Relaxed structures: P6222 TaGe2(10-10) on Pm-3m HoRh(110)

1 cell of TaGe2(10-10) on 2 of HoRh(110), with [1-210] along [1-10]; the film is strained by +0.2% and −3.6% in the plane and +0.8% along its normal. The learned potential PET-MAD placed the film on the substrate, for up to three pairs of terminations. DFT then relaxed up to 6 Å on each side of the interface, with the rest of the substrate held and the rest of the film rigid, and the same atoms of each slab alone.

The interface (18 Ge, 10 Ho, 10 Rh and 9 Ta atoms), relaxed in r2SCAN+rVV10:
47
Lattice="0 4.7719 0 -6.7485 0 0 0 0 38.4" pbc="T T F"
Ho -6.747 4.771 7.312
Ho -3.373 4.771 7.312
Rh -5.059 2.378 7.579
Rh -1.685 2.378 7.579
Rh -5.061 4.769 9.717
Rh -1.687 4.769 9.717
Ho -6.746 2.384 9.802
Ho -3.372 2.384 9.802
Ho -3.374 0 12.217
Ho 0 0 12.217
Rh -5.061 2.386 12.217
Rh -1.687 2.386 12.217
Ho -0.067 2.347 14.591
Ho -3.363 2.405 14.55
Rh -5.102 4.753 14.603
Rh -1.676 4.765 14.662
Rh -5.097 2.368 16.666
Ho -3.355 0.067 16.986
Rh -1.63 2.324 17.055
Ho -6.691 4.626 17.254
Ta -4.524 2.536 19.022
Ge -0.265 1.839 19.25
Ge -2.165 3.589 19.358
Ge -4.609 0.173 20.026
Ta -2.311 1.351 20.95
Ta -0.065 3.796 21.032
Ge -4.56 2.56 21.754
Ge -0.053 1.411 22.356
Ge -2.338 3.721 22.38
Ta -4.571 0.176 23.134
Ge -2.301 1.387 23.797
Ge -0.086 3.741 23.819
Ge -4.569 2.557 24.52
Ta -0.089 1.366 25.276
Ta -2.303 3.751 25.279
Ge -4.569 0.175 26.073
Ge -2.307 1.35 26.745
Ge -0.079 3.767 26.741
Ta -4.568 2.56 27.389
Ge -0.033 1.317 28.176
Ge -2.35 3.8 28.17
Ge -4.567 0.17 29.024
Ta -2.323 1.439 29.531
Ta -0.067 3.677 29.53
Ge -4.567 2.553 30.353
Ge -6.723 1.122 31.043
Ge -2.41 3.989 31.026

The strained slab of P6222 TaGe2(10-10) alone (18 Ge and 9 Ta atoms), relaxed in r2SCAN+rVV10:
27
Lattice="0 4.7719 0 -6.7485 0 0 0 0 25.6" pbc="T T F"
Ta -4.6 2.567 6.848
Ge -0.235 1.592 6.964
Ge -2.214 3.543 6.971
Ge -4.596 0.18 7.831
Ta -2.335 1.352 8.659
Ta -0.103 3.775 8.659
Ge -4.593 2.563 9.469
Ge -0.076 1.402 10.032
Ge -2.363 3.726 10.033
Ta -4.596 0.178 10.829
Ge -2.322 1.387 11.492
Ge -0.118 3.738 11.492
Ge -4.592 2.563 12.211
Ta -0.113 1.371 12.967
Ta -2.326 3.757 12.97
Ge -4.592 0.181 13.765
Ge -2.33 1.355 14.437
Ge -0.102 3.773 14.432
Ta -4.591 2.565 15.08
Ge -0.056 1.322 15.867
Ge -2.373 3.805 15.861
Ge -4.591 0.175 16.715
Ta -2.346 1.444 17.222
Ta -0.09 3.682 17.221
Ge -4.59 2.558 18.044
Ge -6.746 1.127 18.734
Ge -2.433 3.995 18.718

The interface (18 Ge, 10 Ho, 10 Rh and 9 Ta atoms), relaxed in r2SCAN+rVV10:
47
Lattice="0 4.7719 0 -6.7485 0 0 0 0 38.4" pbc="T T F"
Ho -6.747 4.771 7.494
Ho -3.373 4.771 7.494
Rh -5.059 2.378 7.761
Rh -1.685 2.378 7.761
Rh -5.061 4.769 9.899
Rh -1.687 4.769 9.899
Ho -6.746 2.384 9.985
Ho -3.372 2.384 9.985
Ho -3.374 0 12.4
Ho 0 0 12.4
Rh -5.061 2.386 12.4
Rh -1.687 2.386 12.4
Ho -3.374 2.385 14.699
Rh -1.628 0.009 14.772
Rh -5.12 4.764 14.773
Ho 0.001 2.388 14.861
Ho -3.371 4.768 16.937
Rh -1.727 2.308 17.082
Rh -5.024 2.464 17.088
Ho -6.744 0.006 17.525
Ge -4.533 1.176 19.174
Ge -2.187 3.602 19.172
Ge -6.733 2.391 19.535
Ta -2.214 1.22 20.517
Ta -4.503 3.558 20.518
Ge -6.732 0.004 21.229
Ge -2.211 3.603 21.948
Ge -4.505 1.175 21.95
Ta -6.732 2.389 22.746
Ge -2.243 1.168 23.371
Ge -4.473 3.609 23.373
Ge -6.731 0.004 24.068
Ta -4.464 1.195 24.847
Ta -2.251 3.582 24.843
Ge -6.731 2.391 25.602
Ge -2.248 1.216 26.302
Ge -4.462 3.562 26.305
Ta -6.728 0.005 26.984
Ge -4.501 1.207 27.75
Ge -2.208 3.573 27.751
Ge -6.728 2.39 28.317
Ta -2.252 1.195 29.116
Ta -4.46 3.583 29.121
Ge -6.73 0.01 29.997
Ge -4.318 1.379 30.805
Ge -2.363 3.4 30.797
Ta -6.713 2.396 30.952

The strained slab of P6222 TaGe2(10-10) alone (18 Ge and 9 Ta atoms), relaxed in r2SCAN+rVV10:
27
Lattice="0 4.7719 0 -6.7485 0 0 0 0 25.6" pbc="T T F"
Ge -4.573 0.982 6.821
Ge -2.139 3.791 6.821
Ge -6.731 2.386 7.476
Ta -2.251 1.282 8.333
Ta -4.462 3.492 8.333
Ge -6.731 0 8.912
Ge -4.519 1.142 9.69
Ge -2.196 3.631 9.69
Ta -6.732 2.387 10.508
Ge -2.246 1.179 11.142
Ge -4.47 3.595 11.143
Ge -6.731 0.002 11.842
Ta -4.464 1.193 12.628
Ta -2.251 3.58 12.624
Ge -6.731 2.389 13.383
Ge -2.248 1.214 14.084
Ge -4.462 3.56 14.086
Ta -6.729 0.003 14.766
Ge -4.501 1.205 15.531
Ge -2.208 3.571 15.532
Ge -6.728 2.388 16.098
Ta -2.252 1.192 16.897
Ta -4.461 3.581 16.902
Ge -6.731 0.008 17.779
Ge -4.318 1.377 18.586
Ge -2.363 3.398 18.578
Ta -6.714 2.394 18.733
